Relaxed structures from a DFT study of perovskite SrTiO3 with 3 Ba for Sr in 4 formula units; lowest arrangement found, (001) film at +3% biaxial strain

They can include metastable forms, forms that only their symmetry keeps from distorting, and reference structures, such as a clean host or a free molecule. Many lattices were held, and may come from another functional. Learned potentials proposed many of the starting structures, and made any amorphous part.

A crystal, started in the perovskite structure (Ba3SrTi4O12), relaxed in PBEsol while clamped as a (001) film:
{"group": "Pmm2", "cell": {"a": 5.777, "b": 7.737, "c": 5.777}, "sites": [["Ba", "1a", 0, 0, 0.4866], ["Ba", "1b", 0, 0.5, 0.4865], ["Ba", "1d", 0.5, 0.5, 0.9851], ["O", "1a", 0, 0, 0.0132], ["O", "1b", 0, 0.5, 0.0131], ["O", "1c", 0.5, 0, 0.5223], ["O", "1d", 0.5, 0.5, 0.5103], ["O", "4i", 0.2432, 0.2466, 0.7632], ["O", "4i", 0.26, 0.2461, 0.2586], ["Sr", "1c", 0.5, 0, 0.9716], ["Ti", "2g", 0, 0.2479, 0.9716], ["Ti", "2h", 0.5, 0.2478, 0.4685]]}

A crystal, started in the perovskite structure (Ba3SrTi4O12), relaxed in r2SCAN+rVV10 while clamped as a (001) film:
{"group": "Pmm2", "cell": {"a": 5.795, "b": 7.758, "c": 5.795}, "sites": [["Ba", "1a", 0, 0, 0.4876], ["Ba", "1b", 0, 0.5, 0.4874], ["Ba", "1d", 0.5, 0.5, 0.9859], ["O", "1a", 0, 0, 0.0122], ["O", "1b", 0, 0.5, 0.0122], ["O", "1c", 0.5, 0, 0.5215], ["O", "1d", 0.5, 0.5, 0.5089], ["O", "4i", 0.2425, 0.2464, 0.7635], ["O", "4i", 0.2611, 0.2455, 0.2585], ["Sr", "1c", 0.5, 0, 0.9741], ["Ti", "2g", 0, 0.2477, 0.9712], ["Ti", "2h", 0.5, 0.2475, 0.4682]]}

A crystal, started in the perovskite structure (Ba3SrTi4O12), relaxed in LDA while clamped as a (001) film:
{"group": "Pmm2", "cell": {"a": 5.717, "b": 7.676, "c": 5.717}, "sites": [["Ba", "1a", 0, 0, 0.4879], ["Ba", "1b", 0, 0.5, 0.4878], ["Ba", "1d", 0.5, 0.5, 0.9865], ["O", "1a", 0, 0, 0.012], ["O", "1b", 0, 0.5, 0.0124], ["O", "1c", 0.5, 0, 0.5219], ["O", "1d", 0.5, 0.5, 0.5093], ["O", "4i", 0.2446, 0.2466, 0.7616], ["O", "4i", 0.2589, 0.2458, 0.257], ["Sr", "1c", 0.5, 0, 0.9736], ["Ti", "2g", 0, 0.2479, 0.9741], ["Ti", "2h", 0.5, 0.2477, 0.4713]]}
